Relaxed structures: Pm-3m ScPt3(110) on Pbcn V2C(010)

4 cells of ScPt3(110) on 4 of V2C(010), with [1-11] along [10-1]; the film is strained by +4.7% and −3.8% in the plane and +0.5% along its normal. The learned potential PET-MAD placed the film on the substrate, for up to three pairs of terminations. DFT then relaxed up to 6 Å on each side of the interface, with the rest of the substrate held and the rest of the film rigid, and the same atoms of each slab alone.

The interface (40 C, 60 Pt, 20 Sc and 80 V atoms), relaxed in r2SCAN+rVV10:
200
Lattice="4.5037 4.997 0 -9.0074 9.9939 0 0 0 40.32" pbc="T T F"
C 0 3.747 6.591
C -4.504 8.743 6.591
C 0 8.743 6.591
C -4.504 13.741 6.591
V 0.926 2.102 6.788
V -0.95 5.376 6.778
V 3.554 5.376 6.778
V -3.578 7.099 6.788
V 0.926 7.099 6.788
V -5.454 10.373 6.778
V -0.95 10.373 6.778
V -3.578 12.096 6.788
C -2.253 6.242 8.016
C 2.25 6.242 8.016
C -6.757 11.239 8.016
C -2.253 11.239 8.016
V -1.113 2.885 8.08
V -3.392 4.599 8.079
V 1.112 4.599 8.079
V -5.616 7.882 8.08
V -1.113 7.882 8.08
V -7.896 9.596 8.079
V -3.392 9.596 8.079
V -5.616 12.879 8.08
V 1.112 2.123 9.458
C -2.253 3.746 9.517
C 2.251 3.746 9.517
V -1.113 5.369 9.458
V 3.391 5.369 9.458
V -3.392 7.12 9.458
V 1.112 7.12 9.458
C -6.757 8.743 9.517
C -2.253 8.743 9.517
V -5.616 10.366 9.458
V -1.113 10.366 9.458
V -3.392 12.117 9.458
C 0.001 1.248 10.913
C -4.503 6.245 10.913
C 0.001 6.245 10.913
C -4.503 11.242 10.913
V -1.145 2.872 10.968
V -3.357 4.622 10.971
V 1.147 4.622 10.971
V -5.649 7.869 10.968
V -1.145 7.869 10.968
V -7.861 9.62 10.971
V -3.357 9.62 10.971
V -5.649 12.866 10.968
V 1.162 2.12 12.304
V -1.162 5.375 12.304
V 3.341 5.375 12.304
V -3.341 7.117 12.304
V 1.162 7.117 12.304
V -5.666 10.373 12.304
V -1.162 10.373 12.304
V -3.341 12.114 12.304
C 0 3.748 12.352
C -4.504 8.745 12.352
C 0 8.745 12.352
C -4.504 13.742 12.352
V -1.09 2.877 13.832
V -3.414 4.618 13.832
V 1.09 4.618 13.832
C -2.252 6.246 13.784
C 2.252 6.246 13.784
V -5.593 7.874 13.832
V -1.09 7.874 13.832
V -7.918 9.615 13.832
V -3.414 9.615 13.832
C -6.756 11.243 13.784
C -2.252 11.243 13.784
V -5.593 12.871 13.832
V -3.428 7.114 15.119
V -1.096 10.352 15.135
V 1.09 2.13 15.181
C -2.249 3.725 15.227
C 2.25 3.761 15.235
V -1.101 5.363 15.191
V 3.417 5.39 15.181
V 1.085 7.095 15.182
C -2.25 8.724 15.195
C -6.752 8.755 15.219
V -5.596 10.38 15.174
V -3.411 12.133 15.173
C -4.515 6.213 16.56
V -3.36 9.645 16.584
C -0.005 1.286 16.665
V -3.362 4.562 16.681
C -0.013 6.206 16.683
V -1.165 7.848 16.682
V -5.686 7.863 16.692
V -7.818 9.654 16.706
C -4.493 11.275 16.66
V -5.627 12.896 16.692
V -1.171 2.917 16.773
V 1.143 4.581 16.758
V -3.286 7.082 17.847
V 3.343 5.416 18.044
C -4.473 8.701 18.007
V -1.1 10.324 17.951
V 1.123 2.131 18.093
V -1.169 5.382 18.123
V 1.127 7.096 18.074
C -0.035 8.673 18.103
V -5.602 10.369 18.06
V -3.325 12.128 18.108
C -4.445 13.797 18.095
C -0.036 3.753 18.243
V -3.162 9.581 19.178
C -2.099 11.238 19.431
V -5.734 12.978 19.39
V -3.451 4.601 19.49
C -2.575 6.342 19.485
V -5.259 7.598 19.505
V -1.301 7.852 19.534
V -7.756 9.666 19.516
C -6.647 11.257 19.498
V 1.264 4.547 19.564
C 2.233 6.343 19.561
V -1.199 3.033 19.752
Pt 3.721 5.631 20.702
Pt 0.705 6.821 20.833
Pt -1.111 10.118 20.891
Pt 1.375 2.297 21.01
Pt -1.648 5.453 21.05
Pt -6.293 8.631 21.345
Pt -4.335 12.979 21.345
Pt -3.674 9.13 21.418
Pt -1.309 7.81 22.405
Pt -0.181 3.873 22.476
Sc -4.082 6.864 22.539
Sc -2.985 3.468 22.625
Sc -5.445 10.853 22.617
Sc 2.506 4.432 22.666
Pt -8.125 10.175 22.74
Pt -2.599 11.404 22.722
Pt 0.611 6.183 23.841
Pt -1.128 1.75 23.925
Pt -2.11 5.553 23.93
Pt 1.648 2.368 24.021
Pt -6.102 8.591 24.044
Pt -0.532 9.875 23.964
Pt -3.313 9.187 24.066
Pt -4.518 12.973 24.077
Sc -0.25 3.953 25.379
Pt 2.526 4.581 25.399
Pt -4.149 7.021 25.395
Sc -1.339 7.683 25.407
Pt 1.454 8.319 25.374
Pt -5.327 10.791 25.428
Sc -2.491 11.415 25.442
Sc -8.146 10.174 25.464
Pt -1.087 1.743 26.81
Pt 1.728 2.368 26.81
Pt -2.213 5.491 26.81
Pt 0.602 6.116 26.81
Pt -6.153 8.614 26.81
Pt -3.339 9.239 26.81
Pt -0.524 9.864 26.81
Pt -4.464 12.987 26.81
Pt -0.242 3.93 28.222
Sc 2.573 4.554 28.222
Sc -4.183 7.053 28.222
Pt -1.368 7.677 28.222
Sc 1.447 8.302 28.222
Pt -8.124 10.176 28.222
Sc -5.309 10.8 28.222
Pt -2.494 11.425 28.222
Pt -1.088 1.738 29.613
Pt 1.732 2.376 29.613
Pt -2.214 5.485 29.613
Pt 0.607 6.123 29.613
Pt -6.149 8.622 29.613
Pt -3.34 9.233 29.613
Pt -0.519 9.871 29.613
Pt -4.466 12.981 29.613
Sc -0.245 3.932 31.007
Pt 2.574 4.556 31.043
Pt -4.182 7.054 31.043
Sc -1.37 7.679 31.007
Pt 1.448 8.304 31.043
Sc -8.126 10.178 31.007
Pt -5.308 10.802 31.043
Sc -2.496 11.427 31.007
Pt -1.116 1.725 32.519
Pt 1.755 2.393 32.518
Pt -2.242 5.473 32.519
Pt 0.629 6.141 32.518
Pt -6.126 8.639 32.518
Pt -3.368 9.221 32.519
Pt -0.497 9.889 32.518
Pt -4.493 12.969 32.519
Pt -0.246 3.934 33.65
Sc 2.567 4.558 33.736
Sc -4.189 7.057 33.736
Pt -1.372 7.681 33.65
Sc 1.441 8.306 33.736
Pt -8.127 10.18 33.65
Sc -5.315 10.805 33.736
Pt -2.498 11.429 33.65

The strained slab of Pm-3m ScPt3(110) alone (60 Pt and 20 Sc atoms), relaxed in r2SCAN+rVV10:
80
Lattice="4.5037 4.997 0 -9.0074 9.9939 0 0 0 25.6" pbc="T T F"
Pt -1.107 1.722 6.598
Pt 1.788 2.372 6.598
Pt -2.234 5.471 6.597
Pt 0.664 6.119 6.598
Pt -6.092 8.618 6.598
Pt -3.358 9.218 6.597
Pt -0.464 9.867 6.598
Pt -4.486 12.966 6.597
Sc 2.591 4.546 7.844
Sc -4.164 7.044 7.844
Sc 1.466 8.294 7.843
Sc -5.289 10.792 7.843
Pt -0.224 3.921 7.91
Pt -1.349 7.669 7.91
Pt -8.105 10.167 7.91
Pt -2.476 11.417 7.91
Pt -1.062 1.748 9.315
Pt 1.74 2.347 9.315
Pt -2.188 5.495 9.315
Pt 0.614 6.095 9.315
Pt -6.142 8.593 9.315
Pt -3.314 9.243 9.315
Pt -0.512 9.842 9.315
Pt -4.44 12.991 9.315
Sc -0.224 3.921 10.697
Pt 2.59 4.546 10.685
Pt -4.165 7.044 10.685
Sc -1.35 7.669 10.697
Pt 1.464 8.294 10.685
Sc -8.106 10.167 10.697
Pt -5.291 10.792 10.685
Sc -2.476 11.417 10.697
Pt -1.069 1.735 12.082
Pt 1.745 2.36 12.082
Pt -2.195 5.483 12.082
Pt 0.62 6.107 12.082
Pt -6.136 8.606 12.082
Pt -3.321 9.23 12.082
Pt -0.506 9.855 12.082
Pt -4.447 12.978 12.082
Pt -0.225 3.921 13.493
Sc 2.59 4.546 13.493
Sc -4.166 7.044 13.493
Pt -1.351 7.669 13.493
Sc 1.464 8.294 13.493
Pt -8.107 10.167 13.493
Sc -5.292 10.792 13.493
Pt -2.477 11.417 13.493
Pt -1.071 1.729 14.884
Pt 1.75 2.367 14.884
Pt -2.197 5.477 14.884
Pt 0.624 6.115 14.884
Pt -6.132 8.613 14.884
Pt -3.323 9.225 14.884
Pt -0.502 9.863 14.884
Pt -4.449 12.972 14.884
Sc -0.227 3.923 16.278
Pt 2.591 4.547 16.314
Pt -4.164 7.046 16.314
Sc -1.353 7.671 16.278
Pt 1.465 8.295 16.314
Sc -8.109 10.169 16.278
Pt -5.29 10.794 16.314
Sc -2.479 11.419 16.278
Pt -1.099 1.717 17.79
Pt 1.772 2.385 17.789
Pt -2.224 5.465 17.79
Pt 0.646 6.133 17.789
Pt -6.109 8.631 17.789
Pt -3.35 9.212 17.79
Pt -0.48 9.88 17.789
Pt -4.476 12.96 17.79
Pt -0.229 3.925 18.921
Pt -1.355 7.673 18.921
Pt -8.11 10.172 18.921
Pt -2.48 11.421 18.921
Sc 2.584 4.55 19.008
Sc -4.171 7.048 19.008
Sc 1.458 8.298 19.008
Sc -5.297 10.796 19.008

The interface (40 C, 60 Pt, 20 Sc and 80 V atoms), relaxed in r2SCAN+rVV10:
200
Lattice="4.5037 4.997 0 -9.0074 9.9939 0 0 0 40.32" pbc="T T F"
C 0.001 1.245 6.633
C -4.503 6.242 6.633
C 0.001 6.242 6.633
C -4.503 11.239 6.633
V -1.122 2.794 6.761
V -3.383 4.696 6.763
V 1.121 4.696 6.763
V -5.625 7.791 6.761
V -1.122 7.791 6.761
V -7.887 9.693 6.763
V -3.383 9.693 6.763
V -5.625 12.788 6.761
V 1.227 2.15 7.973
V -1.226 5.339 7.974
V 3.278 5.339 7.974
V -3.277 7.147 7.973
V 1.227 7.147 7.973
V -5.729 10.336 7.974
V -1.226 10.336 7.974
V -3.277 12.144 7.973
C 0.001 3.744 8.055
C -4.503 8.741 8.055
C 0.001 8.741 8.055
C -4.503 13.738 8.055
V -1.086 2.862 9.529
V -3.418 4.627 9.531
V 1.086 4.627 9.531
C -2.252 6.243 9.487
C 2.252 6.243 9.487
V -5.59 7.859 9.529
V -1.086 7.859 9.529
V -7.922 9.624 9.531
V -3.418 9.624 9.531
C -6.756 11.24 9.487
C -2.252 11.24 9.487
V -5.59 12.857 9.529
V 1.099 2.122 10.865
C -2.252 3.745 10.912
C 2.252 3.745 10.912
V -1.1 5.37 10.868
V 3.404 5.37 10.868
V -3.405 7.118 10.865
V 1.099 7.118 10.865
C -6.756 8.742 10.912
C -2.252 8.742 10.912
V -5.603 10.367 10.868
V -1.1 10.367 10.868
V -3.405 12.116 10.865
C 0 1.249 12.333
C -4.504 6.246 12.333
C 0 6.246 12.333
C -4.504 11.243 12.333
V -1.162 2.877 12.381
V -3.341 4.618 12.381
V 1.162 4.618 12.381
V -5.666 7.874 12.381
V -1.162 7.874 12.381
V -7.845 9.615 12.381
V -3.341 9.615 12.381
V -5.666 12.871 12.381
V 1.162 2.12 13.721
V -1.162 5.375 13.721
V 3.341 5.375 13.721
V -3.341 7.117 13.721
V 1.162 7.117 13.721
V -5.666 10.373 13.721
V -1.162 10.373 13.721
V -3.341 12.114 13.721
C 0 3.748 13.769
C -4.504 8.745 13.769
C 0 8.745 13.769
C -4.504 13.742 13.769
C -2.253 6.231 15.203
C 2.246 6.241 15.21
V -5.594 7.873 15.241
V -1.097 7.864 15.237
V -7.912 9.624 15.237
V -3.41 9.623 15.243
C -2.251 11.248 15.199
C -6.752 11.251 15.205
V -5.59 12.873 15.248
V -1.097 2.87 15.257
V -3.412 4.601 15.258
V 1.086 4.62 15.257
V 1.104 2.13 16.588
C 2.268 3.753 16.636
V -1.095 5.336 16.585
V 3.429 5.374 16.584
V -3.41 7.13 16.562
V 1.058 7.096 16.594
C -6.753 8.754 16.622
C -2.25 8.755 16.628
V -5.579 10.379 16.567
V -1.075 10.367 16.566
V -3.421 12.134 16.574
C -2.272 3.721 16.658
C -4.47 6.24 18.029
C 0.011 1.235 18.056
C -0.062 6.149 18.078
V -5.743 7.821 18.127
V -1.22 7.79 18.088
V -7.861 9.591 18.111
V -3.305 9.724 18.098
C -4.49 11.318 18.073
V -1.221 2.804 18.159
V -3.29 4.578 18.191
V 1.271 4.675 18.17
V -5.659 12.923 18.156
V 1.26 2.086 19.346
V -3.396 7.259 19.313
V -5.766 10.387 19.257
C 0.088 3.678 19.366
V 1.056 7.06 19.421
C -4.541 8.817 19.382
V -1.027 10.314 19.404
V 3.421 5.529 19.539
C -0.09 8.629 19.473
V -1.098 5.194 19.553
V -3.399 12.07 19.592
C -4.45 13.776 19.557
Pt 3.055 3.406 20.934
Pt -1.182 7.303 20.882
Pt -7.529 9.531 20.914
Pt -2.103 2.539 21.239
Pt -4.558 9.926 21.268
Pt 0.373 3.321 21.353
Pt -3.787 6.196 21.358
Pt -2.058 10.706 21.418
Pt -1.645 4.911 22.438
Pt -0.427 0.86 22.485
Sc 1.24 5.452 22.54
Pt -3.97 12.292 22.533
Sc -5.646 7.885 22.625
Sc 0.12 9.001 22.596
Sc -6.682 11.503 22.633
Pt -2.761 8.443 22.731
Pt 3.121 3.772 23.934
Pt 0.347 3.165 23.997
Pt -0.744 6.918 23.979
Pt 2.083 7.592 23.965
Pt -7.572 9.405 23.965
Pt -4.711 10.052 24.022
Pt -3.594 6.255 24.055
Pt -1.872 10.642 24.08
Sc -0.508 0.967 25.385
Sc -1.606 4.737 25.408
Pt 1.199 5.365 25.366
Pt -5.585 7.865 25.412
Sc -2.75 8.464 25.448
Pt 0.087 9.08 25.418
Pt -6.708 11.6 25.405
Sc -3.891 12.237 25.407
Pt 0.341 3.168 26.808
Pt 3.156 3.793 26.808
Pt -3.6 6.292 26.808
Pt -0.785 6.916 26.808
Pt 2.03 7.541 26.808
Pt -7.54 9.415 26.808
Pt -4.725 10.039 26.808
Pt -1.911 10.664 26.808
Pt -0.503 0.982 28.219
Pt -1.629 4.73 28.219
Sc 1.186 5.354 28.219
Sc -5.57 7.853 28.219
Pt -2.755 8.478 28.219
Sc 0.06 9.102 28.219
Sc -6.696 11.601 28.219
Pt -3.881 12.225 28.219
Pt 0.346 3.176 29.61
Pt 3.155 3.787 29.61
Pt -3.601 6.286 29.61
Pt -0.78 6.924 29.61
Pt 2.029 7.535 29.61
Pt -7.536 9.422 29.61
Pt -4.727 10.033 29.61
Pt -1.906 10.671 29.61
Sc -0.506 0.984 31.004
Sc -1.632 4.732 31.004
Pt 1.187 5.356 31.04
Pt -5.569 7.855 31.04
Sc -2.758 8.48 31.004
Pt 0.061 9.104 31.04
Pt -6.695 11.602 31.04
Sc -3.883 12.227 31.004
Pt 0.368 3.194 32.515
Pt 3.127 3.775 32.516
Pt -3.629 6.273 32.516
Pt -0.758 6.941 32.515
Pt 2.001 7.523 32.516
Pt -7.513 9.44 32.515
Pt -4.755 10.021 32.516
Pt -1.884 10.689 32.515
Pt -0.507 0.986 33.647
Pt -1.633 4.734 33.647
Pt -2.759 8.482 33.647
Pt -3.885 12.229 33.647
Sc 1.18 5.359 33.734
Sc -5.576 7.857 33.734
Sc 0.054 9.107 33.734
Sc -6.702 11.605 33.734

The interface (40 C, 60 Pt, 20 Sc and 80 V atoms), relaxed in r2SCAN+rVV10:
200
Lattice="4.5037 4.997 0 -9.0074 9.9939 0 0 0 40.32" pbc="T T F"
C 0.001 1.245 6.62
C -4.503 6.242 6.62
C 0.001 6.242 6.62
C -4.503 11.239 6.62
V -1.122 2.794 6.749
V -5.625 7.791 6.749
V -1.122 7.791 6.749
V -5.625 12.788 6.749
V -3.383 4.696 6.75
V 1.121 4.696 6.75
V -7.887 9.693 6.75
V -3.383 9.693 6.75
V 1.227 2.15 7.961
C 0.001 3.744 8.043
V -1.226 5.339 7.962
V 3.278 5.339 7.962
V -3.277 7.147 7.961
V 1.227 7.147 7.961
C -4.503 8.741 8.043
C 0.001 8.741 8.043
V -5.729 10.336 7.962
V -1.226 10.336 7.962
V -3.277 12.144 7.961
C -4.503 13.738 8.043
V -1.086 2.862 9.517
V -3.418 4.627 9.519
V 1.086 4.627 9.519
C -2.252 6.243 9.474
C 2.252 6.243 9.474
V -5.59 7.859 9.517
V -1.086 7.859 9.517
V -7.922 9.624 9.519
V -3.418 9.624 9.519
C -6.756 11.24 9.474
C -2.252 11.24 9.474
V -5.59 12.857 9.517
V 1.099 2.122 10.852
C -2.252 3.745 10.899
C 2.252 3.745 10.899
V -1.1 5.37 10.855
V 3.404 5.37 10.855
V -3.405 7.118 10.852
V 1.099 7.118 10.852
C -6.756 8.742 10.899
C -2.252 8.742 10.899
V -5.603 10.367 10.855
V -1.1 10.367 10.855
V -3.405 12.116 10.852
C 0 1.249 12.32
C -4.504 6.246 12.32
C 0 6.246 12.32
C -4.504 11.243 12.32
V -1.162 2.877 12.368
V -3.341 4.618 12.368
V 1.162 4.618 12.368
V -5.666 7.874 12.368
V -1.162 7.874 12.368
V -7.845 9.615 12.368
V -3.341 9.615 12.368
V -5.666 12.871 12.368
V 1.162 2.12 13.709
V -1.162 5.375 13.709
V 3.341 5.375 13.709
V -3.341 7.117 13.709
V 1.162 7.117 13.709
V -5.666 10.373 13.709
V -1.162 10.373 13.709
V -3.341 12.114 13.709
C 0 3.748 13.757
C -4.504 8.745 13.757
C 0 8.745 13.757
C -4.504 13.742 13.757
V -1.079 2.881 15.25
V -3.412 4.612 15.234
V 1.113 4.621 15.222
C -2.258 6.24 15.185
C 2.267 6.254 15.187
V -5.619 7.875 15.22
V -1.1 7.868 15.22
V -7.914 9.619 15.239
V -3.434 9.62 15.242
C -6.754 11.245 15.193
C -2.268 11.239 15.184
V -5.594 12.869 15.24
V -1.119 10.348 16.549
V 1.098 2.14 16.58
C 2.272 3.748 16.624
C -2.231 3.757 16.635
V -1.082 5.372 16.555
V 3.434 5.392 16.576
V -3.438 7.105 16.553
V 1.113 7.135 16.561
C -6.768 8.749 16.625
C -2.293 8.734 16.604
V -5.597 10.36 16.582
V -3.428 12.103 16.578
C -4.559 6.17 17.978
C 0.056 6.309 17.978
C -0.002 1.351 18.102
V -3.295 4.614 18.142
V 1.162 4.649 18.065
V -1.257 7.823 18.086
V -5.65 7.852 18.065
V -7.804 9.739 18.128
C -4.495 11.153 18.107
V -5.697 12.763 18.137
V -1.21 2.953 18.217
V -3.295 9.541 18.2
V 3.196 5.266 19.165
V -3.178 12.247 19.156
C -0.113 8.715 19.323
V -1.036 5.645 19.396
V -3.47 6.826 19.411
V -1.16 10.378 19.438
C -4.491 13.753 19.428
V 1.099 2.31 19.496
C -0.055 3.904 19.54
V 1.085 7.132 19.509
V -5.573 10.181 19.505
C -4.396 8.588 19.552
Pt 1.248 4.856 20.904
Pt -5.683 7.659 20.904
Sc -1.633 4.055 21.326
Sc -2.634 8.45 21.259
Pt 0.177 8.868 21.303
Pt -6.708 11.276 21.381
Sc -0.272 0.428 21.461
Sc -4.129 12.097 21.467
Pt -0.811 6.483 22.267
Pt -3.528 6.153 22.366
Pt 2 7.005 22.517
Pt -1.883 10.525 22.499
Pt -4.676 9.724 22.614
Pt 0.312 2.799 22.655
Pt 2.995 3.494 22.738
Pt -7.384 9.051 22.73
Pt -1.67 4.397 23.981
Sc 1.066 5.043 24.044
Sc -5.449 7.514 24.036
Pt -2.695 8.198 23.979
Sc 0.049 8.783 24.025
Pt -0.54 0.64 24.098
Pt -3.842 11.905 24.09
Sc -6.684 11.264 24.165
Pt -3.564 5.967 25.397
Pt -0.814 6.606 25.398
Pt 2.011 7.219 25.43
Pt -1.888 10.35 25.435
Pt 0.305 2.847 25.471
Pt -7.539 9.08 25.497
Pt -4.685 9.71 25.466
Pt -5.854 13.468 25.5
Sc -0.503 0.66 26.848
Sc -1.629 4.408 26.848
Pt 1.186 5.032 26.848
Pt -5.57 7.531 26.848
Sc -2.755 8.155 26.848
Pt 0.06 8.78 26.848
Pt -6.696 11.278 26.848
Sc -3.881 11.903 26.848
Pt 0.341 2.846 28.26
Pt -3.599 5.969 28.26
Pt -0.784 6.594 28.26
Pt 2.03 7.218 28.26
Pt -7.54 9.092 28.26
Pt -4.725 9.717 28.26
Pt -1.91 10.341 28.26
Pt -5.851 13.465 28.26
Pt -0.503 0.661 29.646
Pt -1.629 4.408 29.646
Pt -2.755 8.156 29.646
Pt -3.881 11.904 29.646
Sc 1.188 5.031 29.651
Sc -5.568 7.53 29.651
Sc 0.062 8.779 29.651
Sc -6.694 11.277 29.651
Pt 0.346 2.853 31.019
Pt -3.6 5.964 31.02
Pt -0.78 6.601 31.019
Pt 2.03 7.213 31.02
Pt -7.536 9.099 31.019
Pt -4.726 9.711 31.02
Pt -1.906 10.349 31.019
Pt -5.852 13.459 31.02
Pt 1.188 5.034 32.433
Pt -5.567 7.532 32.433
Pt 0.062 8.781 32.433
Pt -6.693 11.28 32.433
Sc -0.497 0.66 32.498
Sc -1.622 4.407 32.498
Sc -2.748 8.155 32.498
Sc -3.874 11.903 32.498
Pt 0.308 2.832 33.748
Pt -3.55 5.985 33.748
Pt -0.818 6.58 33.748
Pt 2.079 7.234 33.748
Pt -7.574 9.079 33.748
Pt -4.676 9.733 33.748
Pt -1.944 10.328 33.748
Pt -5.802 13.48 33.748

The strained slab of Pm-3m ScPt3(110) alone (60 Pt and 20 Sc atoms), relaxed in r2SCAN+rVV10:
80
Lattice="4.5037 4.997 0 -9.0074 9.9939 0 0 0 25.6" pbc="T T F"
Sc -0.514 0.652 6.589
Sc -1.64 4.4 6.589
Sc -2.768 8.148 6.589
Sc -3.893 11.895 6.589
Pt 1.175 5.024 6.685
Pt -5.581 7.523 6.686
Pt 0.049 8.772 6.686
Pt -6.706 11.27 6.686
Pt 0.303 2.816 7.806
Pt -3.581 5.983 7.805
Pt -0.824 6.564 7.806
Pt 2.049 7.232 7.805
Pt -7.579 9.062 7.805
Pt -4.707 9.73 7.806
Pt -1.949 10.311 7.805
Pt -5.833 13.479 7.805
Pt -0.511 0.651 9.283
Pt -1.637 4.399 9.283
Sc 1.177 5.024 9.324
Sc -5.577 7.521 9.324
Pt -2.763 8.146 9.283
Sc 0.052 8.771 9.324
Sc -6.704 11.269 9.324
Pt -3.889 11.894 9.283
Pt 0.323 2.831 10.714
Pt -3.597 5.966 10.714
Pt -0.803 6.579 10.714
Pt 2.033 7.215 10.714
Pt -7.559 9.077 10.714
Pt -4.723 9.714 10.713
Pt -1.929 10.326 10.714
Pt -5.848 13.462 10.714
Sc -0.511 0.651 12.107
Sc -1.637 4.399 12.107
Pt 1.178 5.023 12.107
Pt -5.578 7.522 12.107
Sc -2.763 8.146 12.107
Pt 0.052 8.771 12.107
Pt -6.704 11.269 12.107
Sc -3.889 11.894 12.107
Pt 0.333 2.837 13.519
Pt -3.607 5.96 13.519
Pt -0.793 6.585 13.519
Pt 2.022 7.209 13.519
Pt -7.548 9.083 13.519
Pt -4.733 9.708 13.519
Pt -1.919 10.332 13.519
Pt -5.859 13.456 13.519
Pt -0.511 0.651 14.905
Pt -1.637 4.399 14.905
Sc 1.18 5.022 14.909
Sc -5.576 7.521 14.909
Pt -2.763 8.147 14.905
Sc 0.054 8.77 14.909
Sc -6.702 11.268 14.909
Pt -3.889 11.895 14.905
Pt 0.338 2.844 16.278
Pt -3.608 5.955 16.279
Pt -0.788 6.592 16.278
Pt 2.022 7.204 16.279
Pt -7.544 9.09 16.278
Pt -4.734 9.702 16.279
Pt -1.914 10.339 16.278
Pt -5.86 13.45 16.279
Pt 1.18 5.025 17.692
Pt -5.575 7.523 17.692
Pt 0.054 8.772 17.692
Pt -6.701 11.271 17.692
Sc -0.505 0.651 17.757
Sc -1.631 4.398 17.757
Sc -2.756 8.146 17.757
Sc -3.882 11.894 17.757
Pt 0.299 2.823 19.007
Pt -3.559 5.976 19.007
Pt -0.826 6.571 19.007
Pt 2.071 7.225 19.007
Pt -7.582 9.069 19.007
Pt -4.685 9.724 19.007
Pt -1.952 10.319 19.007
Pt -5.811 13.471 19.007
